Relaxed surfaces of NaNbO3 (R-3)

Miller indices refer to the conventional cell with roughly a = 5.3 Å, c = 15.6 Å. A slab's termination, or an adsorbate's site, needn't be the most stable one. Unless it was free, the lattice is the bulk crystal's, which may come from another functional.

A (10-14) slab (8 Na, 8 Nb and 24 O atoms), relaxed in r2SCAN:
40
Lattice="5.342 0 0 0 8.0546 0 0 0 26.1446" pbc="T T F"
O 1.147 7.005 7.494
O 2.215 4.301 7.967
O 3.672 7.797 7.988
Na 2.634 1.872 8.385
Nb 2.594 5.985 8.474
Na 0.098 3.699 8.883
Nb 5.299 7.505 8.852
O 0.535 1.265 9.209
O 4.377 5.698 9.189
O 1.579 6.412 9.955
O 3.749 2.609 10.338
O 4.737 7.8 10.89
O 1.003 3.371 11.018
Nb 5.341 1.495 11.246
Na 5.335 5.479 11.44
Nb 2.677 3.05 11.836
Na 2.69 7.133 11.85
O 1.664 1.18 12.088
O 3.26 4.794 12.261
O 4.246 1.942 12.729
O 1.096 6.113 13.415
O 2.082 3.261 13.884
O 3.678 6.875 14.057
Na 2.652 0.921 14.294
Nb 2.665 5.005 14.308
Na 0.007 2.576 14.704
Nb 0.001 6.56 14.898
O 4.339 4.684 15.127
O 0.605 0.255 15.255
O 1.593 5.446 15.806
O 3.763 1.643 16.19
O 4.807 6.79 16.936
O 0.965 2.356 16.956
Nb 0.043 0.55 17.293
Na 5.244 4.356 17.261
Nb 2.748 2.069 17.67
Na 2.707 6.183 17.76
O 1.67 0.257 18.157
O 3.127 3.754 18.178
O 4.195 1.049 18.651

A (10-11) slab (6 Na, 6 Nb and 18 O atoms), relaxed in r2SCAN:
30
Lattice="5.342 0 0 -2.671 5.4043 0 0 0 27.5785" pbc="T T F"
O -0.401 5.351 7.396
Na 2.901 4.184 7.796
O 1.332 2.353 8.619
Nb 2.735 0.863 8.829
O 4.496 0.195 9.231
O 3.85 2.627 9.26
Nb 0.106 1.895 9.973
O 1.633 0.4 10.269
Na 2.713 4.148 10.924
O 0.606 3.153 11.305
O 4.747 1.001 11.806
Na 0.045 5.322 12.258
O -1.578 3.64 12.976
Nb -0.002 2.216 13.12
O 1.664 1.491 13.639
O 1.007 3.914 13.939
Nb 2.673 3.189 14.459
O 4.249 1.764 14.603
Na 2.626 0.082 15.321
O -2.076 4.403 15.772
O 2.065 2.252 16.273
Na -0.042 1.257 16.655
O 1.038 5.004 17.309
Nb 2.565 3.509 17.605
O -1.179 2.778 18.318
O -1.825 5.21 18.348
Nb -0.064 4.541 18.75
O 1.339 3.051 18.959
Na -0.23 1.221 19.782
O 3.072 0.053 20.183

A (0001) slab (6 Na, 6 Nb and 18 O atoms), relaxed in r2SCAN:
30
Lattice="5.342 0 0 -2.671 4.6263 0 0 0 29.5938" pbc="T T F"
Na 0 0 7.707
O 2.086 0.034 8.489
O 4.27 1.79 8.489
O 1.657 2.803 8.489
Nb 0 3.084 9.35
Nb 2.671 1.542 9.852
O 1.006 1.819 10.723
O -1.599 2.846 10.723
O 0.593 4.588 10.723
Na 0 0 11.83
Na 0 3.084 12.585
O 1.584 0.239 13.676
O 4.343 1.252 13.676
O 2.086 3.135 13.676
Nb 2.671 1.542 14.507
Nb 0 0 15.087
O 3.67 0.29 15.918
O 1.087 1.303 15.918
O 3.256 3.033 15.918
Na 0 3.084 17.009
Na 2.671 1.542 17.764
O -0.593 1.58 18.87
O 1.599 3.322 18.87
O -1.006 4.35 18.87
Nb 0 0 19.742
Nb 0 3.084 20.244
O 0.585 1.508 21.105
O -1.657 3.366 21.105
O 1.072 4.379 21.105
Na 2.671 1.542 21.886

A (10-17) slab (12 Na, 12 Nb and 36 O atoms), relaxed in r2SCAN:
60
Lattice="5.342 0 0 -2.671 11.973 0 0 0 27.3081" pbc="T T F"
O -1.498 9.501 7.557
Na 2.675 0.409 7.846
O 1.03 10.34 7.812
O 0.559 0.173 8.626
O -0.434 7.012 8.672
Nb -0.053 8.772 8.769
Nb 2.657 10.33 8.751
O 3.681 1.804 9.348
O 1.712 8.677 9.56
Na -0.036 4.871 9.688
Na 2.777 6.685 9.706
O 0.965 2.773 9.808
O -1.089 9.574 10.082
Nb -0.04 1.01 10.466
O 3.21 4.454 10.597
O 2.034 11.189 10.614
Nb 2.627 2.627 10.676
O 1.625 0.915 11.388
O 1.091 6.015 11.383
Na 2.653 9.063 11.734
Na 0 10.817 11.711
O 4.23 1.812 11.819
O 3.677 6.915 11.848
Nb 2.673 5.157 12.54
O 2.081 3.369 12.609
Nb 0.009 6.814 12.715
O 0.583 8.614 12.678
O -0.994 5.05 13.411
O -1.584 10.181 13.45
Na -0.007 2.903 13.626
Na 2.678 1.268 13.682
O 1.584 5.963 13.859
O 0.994 11.094 13.897
O -0.583 7.53 14.63
Nb -0.009 9.33 14.593
O 0.59 0.802 14.699
Nb 2.669 10.987 14.768
O 3.783 2.359 15.489
O 1.665 9.229 15.46
Na 0 5.327 15.597
Na 2.689 7.081 15.574
O 1.046 3.256 15.92
O -1.091 10.129 15.925
Nb 0.044 1.544 16.632
O 3.308 4.955 16.695
O 2.132 11.69 16.711
Nb 2.711 3.161 16.842
O 1.089 6.57 17.227
O 1.706 1.398 17.5
Na 2.565 9.459 17.602
Na 0.036 11.273 17.62
O 3.63 7.467 17.748
O 4.332 2.367 17.96
Nb 0.053 7.372 18.539
Nb 2.685 5.814 18.557
O 0.434 9.132 18.636
O 2.111 3.998 18.683
Na -0.004 3.762 19.462
O -1.03 5.804 19.496
O 1.498 6.643 19.751

A (3-1-21) slab (12 Na, 12 Nb and 36 O atoms), relaxed in r2SCAN:
60
Lattice="6.0283 0 0 -1.0723 12.2204 0 0 0 26.4484" pbc="T T F"
O 2.182 9.097 7.345
Na 0.228 10.117 8.175
O 5.251 4.74 8.38
O 5.158 8.068 8.634
Nb 3.176 8.597 8.696
O 3.044 6.681 8.888
O 1.211 1.947 9.15
Na 1.853 4.551 9.241
O 4.012 10.491 9.164
Nb 4.985 6.23 9.304
Na 5.122 2.752 9.786
O 1.063 11.471 10.013
O 2.275 9.065 10.322
O 0.546 6.114 10.431
Nb 2.073 1.12 10.465
O 4.081 0.723 10.644
Nb 3.015 10.986 10.67
O 2.744 3.037 11.115
O 4.167 5.787 11.061
Na 0.178 9.526 11.262
Na 2.347 7.112 11.655
O -0.178 3.648 11.945
O 4.325 10.675 12.004
O 1.14 1.275 12.091
Nb -0.316 5.528 12.182
O 1.867 10.666 12.497
O 0.128 7.589 12.622
Nb 1.766 3.248 12.715
Na 4.903 1.659 12.808
O 1.625 5.134 12.915
O 3.331 8.254 13.534
Na 0.053 11.729 13.641
Nb 3.19 10.14 13.734
O 4.828 5.799 13.827
O 3.089 2.722 13.951
Nb 5.272 7.86 14.267
O 0.631 2.713 14.445
O 3.816 12.113 14.357
O 5.134 9.74 14.503
Na 2.609 6.276 14.793
Na 4.778 3.862 15.187
O 2.212 10.351 15.333
O 0.789 7.601 15.388
O 1.947 0.445 15.804
Nb 1.941 2.402 15.778
Nb 3.955 0.047 15.984
O 4.41 7.274 16.017
O 2.681 4.323 16.126
O 3.893 1.917 16.436
Na -0.166 10.636 16.662
Nb -0.029 7.158 17.144
Na 3.103 8.837 17.207
O 0.944 2.897 17.284
O 3.745 11.441 17.298
O 1.912 6.707 17.561
Nb 1.78 4.79 17.752
O -0.202 5.32 17.814
O -0.295 8.648 18.068
Na 4.728 3.271 18.273
O 2.774 4.291 19.104

A (20-25) slab (12 Na, 12 Nb and 36 O atoms), relaxed in r2SCAN:
60
Lattice="5.342 0 0 -2.671 12.9137 0 0 0 26.5504" pbc="T T F"
O 2.17 8.011 7.3
O 1.186 10.682 7.675
Na 0.157 7.034 8.042
Nb 2.623 9.388 8.308
O -1.618 11.229 8.316
O -0.941 8.866 8.923
Nb -0.009 10.696 9.098
Na -0.017 0.175 9.2
O -0.409 2.568 9.242
O 3.944 5.347 9.371
O 1.574 9.359 9.849
O 1.111 5.923 9.919
O 0.563 12.355 9.934
Na 2.835 1.761 10.086
Nb 0.001 4.076 10.126
O 1.769 3.647 10.751
Nb 2.717 5.5 10.815
Na 0.004 8.01 10.984
O -0.597 10.456 11.155
O 1.088 0.448 11.323
O 4.286 4.186 11.641
O 3.257 7.125 11.614
Na 2.682 9.567 11.85
Nb 0.01 12.052 11.937
O 3.693 1.017 12.158
O 1.676 11.546 12.683
O 2.053 5.296 12.843
Nb 0.019 0.5 12.881
Na 2.639 2.952 12.882
O 1.088 8.162 13.061
O -1.088 12.141 13.49
O 0.618 2.093 13.708
Na 0.032 4.437 13.669
Nb 2.652 6.889 13.669
O -1.676 8.757 13.867
O -1.022 6.372 14.392
Nb -0.01 8.251 14.614
Na 2.66 10.736 14.701
O 4.756 0.264 14.937
O 3.727 3.203 14.909
O 1.583 6.942 15.228
O 0.597 9.847 15.395
Na -0.004 12.293 15.566
Nb -0.046 1.889 15.735
O 0.902 3.743 15.799
Nb 2.67 3.313 16.425
Na -0.164 5.628 16.465
O 1.56 1.466 16.632
O -0.563 7.948 16.616
O -1.574 10.944 16.702
O 4.069 2.042 17.179
O 3.08 4.822 17.308
Na 2.688 7.214 17.35
Nb 0.009 9.607 17.452
O 0.941 11.437 17.627
O 1.618 9.074 18.234
Nb 2.719 10.915 18.242
Na 2.514 0.356 18.509
O -1.186 9.621 18.876
O -2.17 12.292 19.25

A (2-1-13) slab (10 Na, 10 Nb and 30 O atoms), relaxed in r2SCAN:
50
Lattice="6.0283 0 0 2.3669 8.9447 0 0 0 26.339" pbc="T T F"
O 6.011 0.478 7.734
Na 5.023 6.49 7.76
O 2.647 2.551 7.916
O 7.136 5.683 7.888
Nb 1.37 1.207 8.555
Nb 1.826 4.248 8.693
O 3.805 4.918 8.837
O 6.453 2.999 8.948
O 4.92 8.617 8.874
Na 7.314 7.787 9.229
Na 4.48 2.094 9.404
O 1.095 0.976 10.486
O 2.019 4.555 10.564
Nb 3.974 5.246 10.699
O 5.436 6.515 10.68
O 2.985 7.133 10.778
Nb 4.458 8.313 10.909
O 4.039 0.26 11.112
O 4.808 3.681 11.283
Na 0.974 2.882 11.792
Na 7.245 6.076 12.146
O 3.448 5.221 12.753
O 4.572 8.594 12.772
Nb 4.126 0.534 12.978
O 2.947 2.307 13.095
O 5.448 1.852 13.244
Nb 4.269 3.626 13.361
O 6.19 4.51 13.567
O 7.314 7.883 13.586
Na 3.517 7.028 14.193
Na 1.393 1.277 14.547
O 3.587 0.479 15.056
O 4.357 3.9 15.227
Nb 6.304 4.791 15.43
O 1.748 5.971 15.561
Nb 6.788 7.858 15.641
O 5.326 6.588 15.659
O 2.715 8.549 15.775
O 1.272 3.183 15.853
Na 3.915 2.065 16.935
Na 3.448 5.317 17.11
O 1.942 1.16 17.391
O 5.842 4.487 17.465
O 6.957 8.185 17.502
Nb 2.908 8.856 17.647
Nb 0.997 2.952 17.784
O 5.748 1.608 18.424
O 3.626 7.421 18.451
O 2.384 3.681 18.605
Na 5.739 6.614 18.579

A (11-20) slab (8 Na, 8 Nb and 24 O atoms), relaxed in r2SCAN:
40
Lattice="6.0283 0 0 1.2945 7.9499 0 0 0 25.0091" pbc="T T F"
O 5.509 5.448 7.293
O 1.036 2.001 7.37
O 3.173 7.148 8.134
Na 5.061 2.823 8.235
Na 1.916 5.075 8.177
O 3.958 0.641 8.491
Nb 1.974 1.085 8.548
Nb 5.087 6.603 8.561
O 2.667 2.891 9.488
O 6.621 6.24 9.706
O 4.201 5.671 10.074
O 1.102 1.001 10.234
O 5.843 3.373 10.462
Na 4.941 1.151 11.093
Nb 1.755 2.779 11.14
Na 2.406 6.782 11.137
Nb 5.713 5.126 11.171
O 1.618 4.581 11.755
O 6.18 6.976 12.206
O 3.079 2.036 12.257
O 0.583 1.939 12.753
O 4.804 4.949 12.803
O 3.338 7.344 13.254
Nb 5.271 6.799 13.838
Nb 1.906 1.196 13.869
Na 4.749 2.824 13.916
Na 2.55 5.143 13.872
O 3.847 0.602 14.547
O 2.56 2.974 14.775
O 6.784 6.254 14.935
O 4.363 5.685 15.303
O 0.994 1.084 15.522
Nb 5.898 5.321 16.448
Nb 1.688 2.89 16.461
O 5.732 3.334 16.519
Na 4.628 1.152 16.774
Na 3.04 6.849 16.832
O 1.783 4.777 16.875
O 2.625 1.974 17.639
O 5.475 6.477 17.716

A (3-2-18) slab (16 Na, 16 Nb and 48 O atoms), relaxed in r2SCAN:
80
Lattice="8.0546 0 0 0.9689 12.229 0 0 0 24.8619" pbc="T T F"
O 6.374 0.842 6.704
O 7.366 3.855 7.127
Na 4.034 1.587 7.203
O 1.17 1.528 7.535
Nb 7.351 1.994 7.628
O 4.274 5.187 8.028
Na 2 4.528 8.232
O 7.023 6.367 8.231
O 3.17 8.983 8.264
Nb 5.939 4.61 8.363
O 3.233 0.037 8.609
O 5.642 2.712 8.571
Na 8.136 10.407 8.706
O 5.835 9.956 9.004
Nb 3.956 10.35 9.06
Nb 1.543 0.857 9.428
O 7.703 1.353 9.512
O 2.642 2.671 9.469
Na 3.597 6.892 9.603
O 2.127 11.207 9.596
Na 5.324 0.725 9.817
O 1.279 6.011 9.967
Nb 7.549 6.666 9.984
O 6.467 4.864 10.17
O 7.891 8.564 10.179
O 5.692 7.448 10.734
Nb 6.093 9.275 10.913
O 4.194 9.894 10.945
O 7.126 11.159 10.973
Na 1.788 9.337 11.13
O 1.993 1.092 11.289
Nb 3.055 2.89 11.304
Na 7.095 2.886 11.305
O 3.361 4.775 11.371
O 4.809 2.211 11.463
O 1.182 3.644 11.982
O 7.824 6.203 12.016
Nb 1.531 5.505 12.059
O 2.558 7.388 12.107
Na 5.446 5.472 12.191
Na 3.577 11.425 12.671
O 6.466 9.508 12.755
O 1.2 10.693 12.846
Nb 7.492 11.391 12.803
O 6.873 1.023 12.88
O 3.245 2.456 13.399
O 5.662 12.121 13.491
Na 0.96 1.781 13.557
Nb 5 1.777 13.558
O 6.062 3.575 13.572
Na 7.236 7.559 13.732
O 1.898 5.737 13.889
O 4.83 7.002 13.917
Nb 2.931 7.622 13.949
O 3.332 9.448 14.128
O 1.132 8.332 14.683
O 2.556 12.032 14.692
Nb 1.475 10.23 14.878
O 7.744 10.885 14.895
Na 2.73 3.942 15.045
O 6.896 5.689 15.265
Na 5.427 10.004 15.259
O 5.413 1.996 15.393
O 0.352 3.314 15.35
Nb 6.511 3.81 15.434
Nb 5.067 6.546 15.802
O 3.189 6.94 15.858
Na 0.888 6.489 16.156
O 2.413 1.955 16.291
O 4.822 4.63 16.253
Nb 2.115 0.057 16.499
Na 6.054 0.139 16.63
O 5.853 7.913 16.598
O 2.001 10.529 16.631
O 4.75 11.709 16.834
Nb 0.704 2.673 17.234
O 6.885 3.139 17.327
O 0.689 0.812 17.735
Na 4.02 3.08 17.659
O 1.68 3.825 18.158

A (01-12) slab (6 Na, 6 Nb and 18 O atoms), relaxed in r2SCAN:
30
Lattice="5.342 0 0 0 6.0283 0 0 0 27.9798" pbc="T T F"
O 3.084 1.202 8.305
Na 5.177 2.513 8.97
O 4.273 4.708 9.135
Nb 2.8 5.882 9.42
O 1.518 4.331 9.729
O 1.076 0.762 10.21
Nb 0.092 5.246 10.735
Na 2.574 2.594 10.893
O 3.732 0.299 11.033
O 4.766 3.303 11.376
O 0.628 5.176 12.56
O 1.675 2.39 13.017
Na 2.666 0.212 13.156
Nb 5.338 3.244 13.171
O 4.254 1.885 13.925
O 3.759 4.366 14.054
Na 0.005 0.01 14.823
Nb 2.675 3.006 14.809
O 0.996 3.861 14.963
O 2.043 1.075 15.42
O 3.247 2.947 16.604
O 4.281 5.951 16.947
Na 0.097 3.657 17.087
Nb 2.579 1.004 17.245
O 1.595 5.489 17.77
O 1.153 1.92 18.25
Nb 5.213 0.369 18.56
O 3.74 1.543 18.844
Na 2.836 3.737 19.01
O 4.929 5.049 19.675

A (3-1-27) slab (16 Na, 16 Nb and 48 O atoms), relaxed in r2SCAN:
80
Lattice="9.6651 0 0 0.6688 9.6419 0 0 0 25.8244" pbc="T T F"
O 6.653 6.978 7.287
O 6.853 3.602 7.38
Na 4.268 6.71 7.61
O 9.121 5.309 7.712
O 3.607 2.97 7.942
Nb 7.129 5.449 8.083
Nb 5.296 3.037 8.441
Na 7.595 8.743 8.602
O 0.916 0.336 8.816
O 5.813 1.202 8.781
Na 9.025 2.128 8.77
O 5.342 5.052 8.797
O 1.96 6.355 8.931
O 3.854 8.181 9.221
Nb 9.888 5.657 9.384
O 9.654 7.736 9.638
Nb 1.801 8.364 9.561
Na 2.274 2.021 9.839
O 7.836 5.747 9.837
O 0.614 3.863 9.923
Na 3.519 5 10.228
O 5.312 3.04 10.438
O 7.811 1.079 10.491
O 6.409 8.739 10.634
Nb 5.707 1.186 10.812
Nb 4.582 8.31 10.959
O 3.875 0.74 11.128
O 2.439 8.529 11.305
Na 6.493 4.777 11.532
O 9.982 5.776 11.541
O 4.738 6.496 11.479
Na 8.203 7.486 11.528
O 0.6 1.87 11.847
O 2.581 3.789 11.939
Nb 0.481 3.977 12.082
Nb 8.499 1.315 12.226
O 8.345 3.435 12.355
O 6.399 1.432 12.562
O 9.387 9.147 12.764
Na 2.263 0.629 12.861
Na 1.359 7.328 12.963
O 4.568 8.452 13.06
O 6.888 6.526 13.263
O 4.942 4.523 13.47
Nb 4.787 6.642 13.598
Nb 3.14 3.981 13.742
O 1.041 4.169 13.886
O 3.021 6.088 13.977
Na 5.084 0.471 14.297
O 8.548 1.461 14.345
O 3.305 2.181 14.283
Na 6.793 3.18 14.292
O 1.851 9.071 14.52
O 9.411 7.218 14.696
Nb 9.373 9.29 14.865
Nb 7.58 6.771 15.013
O 7.547 8.86 15.19
O 5.475 6.879 15.333
O 7.975 4.917 15.387
Na 9.767 2.957 15.596
O 3.008 4.094 15.901
O 5.45 2.211 15.987
Na 1.347 5.936 15.985
O 3.633 0.221 16.186
Nb 2.489 9.235 16.264
Nb 3.399 2.3 16.44
O 10.101 9.418 16.604
O 1.661 1.602 16.893
O 7.944 2.906 17.027
O 7.473 6.755 17.043
O 2.706 7.621 17.009
Na 4.262 5.829 17.055
Na 6.36 8.856 17.222
Nb 7.991 4.921 17.383
Nb 6.158 2.508 17.741
O 9.679 4.987 17.882
O 4.165 2.649 18.113
Na 9.018 1.247 18.214
O 6.433 4.356 18.444
O 6.633 0.98 18.537

A (2-1-16) slab (12 Na, 12 Nb and 36 O atoms), relaxed in r2SCAN:
60
Lattice="8.0546 0 0 -3.5429 8.5474 0 0 0 24.9165" pbc="T T F"
O 6.422 0.176 7.035
O -0.64 3.216 7.013
Na 4.101 0.919 7.396
O 4.298 4.696 7.731
O -0.962 5.827 7.728
O 1.229 0.981 7.769
Nb 7.401 1.455 7.772
Na 1.985 4.078 7.982
Nb 5.959 4.145 8.126
O 5.662 2.298 8.568
O -0.142 8.301 9.202
Na 3.654 6.409 9.319
Nb -0.501 6.425 9.423
O 2.621 2.459 9.522
O 1.287 5.767 9.571
Nb 1.557 0.622 9.74
O -0.325 1.15 9.739
O -1.605 4.676 9.88
O -2.335 7.317 9.97
Na 5.378 0.602 10.154
O 3.361 4.795 11.131
Na -0.939 2.919 11.283
Nb 3.044 2.928 11.296
O 2.596 7.423 11.425
O 1.955 1.131 11.539
O 4.808 2.29 11.509
O -0.243 6.33 11.538
Nb 1.501 5.63 11.709
Na 5.473 5.587 11.843
O 1.178 3.776 11.903
O 6.877 1.232 13.014
Na -0.961 7.968 13.073
Nb 3.01 7.925 13.208
O 3.246 2.718 13.408
O 6.1 3.877 13.378
O 4.755 7.225 13.379
O 1.915 6.132 13.491
Na 0.939 2.089 13.633
Nb 5.01 2.08 13.621
O 4.694 0.213 13.786
Na 2.676 4.406 14.763
O -1.208 6.239 14.947
O 1.605 0.332 15.036
O 0.325 3.858 15.177
Nb -1.557 4.386 15.177
O 3.225 7.789 15.346
O 5.434 2.549 15.394
Nb 5.013 7.131 15.494
Na 0.857 7.147 15.598
O 4.653 5.255 15.714
O 2.392 2.709 16.349
Nb 2.096 0.863 16.791
Na 6.07 0.929 16.935
Nb 0.654 3.553 17.145
O -1.229 4.027 17.148
O 3.757 0.312 17.186
O -2.581 7.728 17.188
Na 3.953 4.089 17.52
O 0.64 1.792 17.904
O 1.633 4.832 17.881
